Relaxed structures: Im-3m W(100) on Fm-3m CaSe(100)

9 cells of W(100) on 5 of CaSe(100), with [010] along [01-3]; the film is strained by −1.2% and −1.2% in the plane and +1.0% along its normal. The learned potential PET-MAD placed the film on the substrate, for up to three pairs of terminations. DFT then relaxed up to 6 Å on each side of the interface, with the rest of the substrate held and the rest of the film rigid, and the same atoms of each slab alone.

The interface (Ca35Se35W72), relaxed in r2SCAN+rVV10:
142
Lattice="4.1864 8.3727 0 -8.3727 4.1864 0 0 0 44.8" pbc="T T F"
Se -2.093 2.092 6.743
Se -6.279 6.279 6.743
Se -2.093 6.279 6.743
Se 2.094 6.279 6.743
Se -2.093 10.465 6.743
Ca -8.372 4.185 6.855
Ca -4.186 4.185 6.855
Ca 0.001 4.185 6.855
Ca -4.186 8.372 6.855
Ca 0.001 8.372 6.855
Ca -2.093 2.093 9.708
Se -4.188 4.186 9.749
Se -0.002 4.186 9.749
Ca -6.279 6.279 9.708
Ca -2.093 6.279 9.708
Ca 2.094 6.279 9.708
Se -4.188 8.372 9.749
Se -0.002 8.372 9.749
Se 4.185 8.372 9.749
Ca -2.093 10.466 9.708
Ca 0 0 12.687
Se -2.093 2.093 12.687
Ca -4.186 4.186 12.687
Ca 0 4.186 12.687
Se -6.279 6.279 12.687
Se -2.093 6.28 12.687
Se 2.093 6.279 12.687
Ca -4.186 8.373 12.687
Ca 0 8.373 12.687
Se -2.093 10.466 12.687
Se 0 0 15.647
Ca -2.093 2.093 15.647
Se -4.186 4.186 15.647
Se 0 4.186 15.647
Ca -6.279 6.279 15.647
Ca -2.093 6.28 15.647
Ca 2.093 6.279 15.647
Se -4.186 8.373 15.647
Se 0 8.373 15.647
Ca -2.093 10.466 15.647
Ca 0 0 18.607
Se -2.093 2.093 18.607
Ca -4.186 4.186 18.607
Ca 0 4.186 18.607
Se -6.279 6.279 18.607
Se -2.093 6.28 18.607
Se 2.093 6.279 18.607
Ca -4.186 8.373 18.607
Ca 0 8.373 18.607
Se -2.093 10.466 18.607
Se -4.171 4.178 21.525
Se -0.02 4.197 21.525
Ca -6.282 6.28 21.522
Se -4.18 8.391 21.525
Se 4.175 8.356 21.524
Ca -2.093 2.088 21.586
Ca -2.098 6.287 21.587
Ca 2.084 6.278 21.586
Ca -2.089 10.47 21.586
Se -0.002 8.374 21.665
Ca -0.028 0.134 24.407
Ca -4.321 4.163 24.407
Ca 0.129 4.21 24.408
Se -6.283 6.28 24.392
Ca -4.168 8.243 24.409
Se -2.035 2.149 24.686
Se -2.159 6.229 24.69
Se 2.141 6.22 24.688
Ca -0.006 8.377 24.677
Se -2.152 10.531 24.687
W -0.938 3.363 27.113
W -3.268 5.018 27.113
W 0.788 6.193 27.075
W -6.287 6.282 27.061
W -2.19 7.58 27.077
W 2.176 9.174 27.075
W -5.023 9.306 27.112
W -0.807 10.559 27.077
W -3.368 11.633 27.113
W -0.009 8.377 28.488
W 0.022 1.373 28.556
W -2.839 2.789 28.617
W -5.565 4.221 28.556
W 1.36 4.159 28.555
W -1.366 5.592 28.617
W -4.226 7.007 28.555
W 2.775 7.02 28.617
W -2.793 9.733 28.618
W -0.708 3.472 30.205
W -3.496 4.908 30.205
W -6.288 6.284 30.217
W 0.693 6.292 30.214
W -2.094 7.675 30.215
W -4.913 9.075 30.204
W 2.076 9.078 30.214
W -0.711 10.461 30.215
W -3.478 11.864 30.205
W -0.011 1.398 31.78
W -2.803 2.796 31.787
W -5.59 4.188 31.781
W 1.385 4.192 31.78
W -1.402 5.585 31.787
W -4.193 6.982 31.78
W 2.783 6.984 31.787
W -0.009 8.377 31.774
W -2.801 9.769 31.787
W -0.707 3.493 33.39
W -3.498 4.888 33.39
W -6.288 6.284 33.39
W 0.689 6.284 33.39
W -2.102 7.679 33.39
W -4.893 9.074 33.39
W 2.084 9.074 33.39
W -0.707 10.47 33.39
W -3.498 11.865 33.39
W -0.008 1.4 34.953
W -2.799 2.796 34.953
W -5.59 4.191 34.953
W 1.387 4.191 34.953
W -1.404 5.587 34.953
W -4.195 6.982 34.953
W 2.783 6.982 34.953
W -0.008 8.377 34.953
W -2.799 9.773 34.953
W -0.704 3.495 36.607
W -3.495 4.89 36.607
W -6.286 6.286 36.607
W 0.691 6.286 36.607
W -2.1 7.681 36.607
W -4.891 9.077 36.607
W 2.087 9.077 36.607
W -0.704 10.472 36.607
W -3.495 11.867 36.607
W -0.001 1.402 38.036
W -2.792 2.797 38.036
W -5.582 4.193 38.036
W 1.395 4.193 38.036
W -1.396 5.588 38.036
W -4.187 6.984 38.036
W 2.79 6.984 38.036
W -0.001 8.379 38.036
W -2.791 9.775 38.036

The strained slab of Im-3m W(100) alone (W72), relaxed in r2SCAN+rVV10:
72
Lattice="4.1864 8.3727 0 -8.3727 4.1864 0 0 0 24" pbc="T T F"
W -0.794 3.738 6.525
W -3.423 4.644 6.525
W 0.765 6.04 6.525
W -4.981 9.319 6.525
W -0.793 10.715 6.525
W -3.423 11.621 6.525
W -6.282 6.289 6.605
W -2.098 7.683 6.605
W 2.089 9.078 6.605
W -0.009 1.402 7.99
W -2.79 2.762 8.05
W -5.604 4.227 8.05
W -1.418 5.622 8.05
W -4.195 6.984 7.991
W -0.009 8.379 7.991
W -2.79 9.739 8.05
W 1.396 4.158 8.05
W 2.768 7.018 8.05
W -0.708 3.493 9.647
W -3.5 4.892 9.647
W 0.687 6.287 9.647
W -4.894 9.075 9.647
W -0.708 10.47 9.647
W -3.5 11.869 9.647
W -6.289 6.286 9.689
W -2.103 7.681 9.69
W 2.084 9.077 9.689
W -0.01 1.402 11.226
W -2.802 2.797 11.238
W -5.592 4.192 11.238
W 1.385 4.193 11.238
W -1.406 5.587 11.238
W -4.197 6.983 11.226
W 2.78 6.983 11.238
W -0.01 8.379 11.226
W -2.802 9.775 11.238
W -0.708 3.495 12.841
W -3.499 4.89 12.841
W -6.29 6.286 12.841
W 0.688 6.286 12.841
W -2.103 7.681 12.841
W -4.894 9.077 12.841
W 2.083 9.077 12.841
W -0.708 10.472 12.841
W -3.499 11.867 12.841
W -0.01 1.402 14.404
W -2.801 2.798 14.404
W -5.591 4.193 14.404
W 1.386 4.193 14.404
W -1.405 5.589 14.404
W -4.196 6.984 14.404
W 2.781 6.984 14.404
W -0.01 8.38 14.404
W -2.801 9.775 14.404
W -0.705 3.497 16.059
W -3.496 4.892 16.059
W -6.287 6.288 16.059
W 0.69 6.288 16.059
W -2.101 7.683 16.059
W -4.892 9.079 16.059
W 2.085 9.079 16.059
W -0.706 10.474 16.059
W -3.496 11.87 16.059
W -0.002 1.404 17.487
W -2.793 2.8 17.487
W -5.584 4.195 17.487
W 1.394 4.195 17.487
W -1.397 5.59 17.487
W -4.188 6.986 17.487
W 2.789 6.986 17.487
W -0.002 8.381 17.487
W -2.793 9.777 17.487
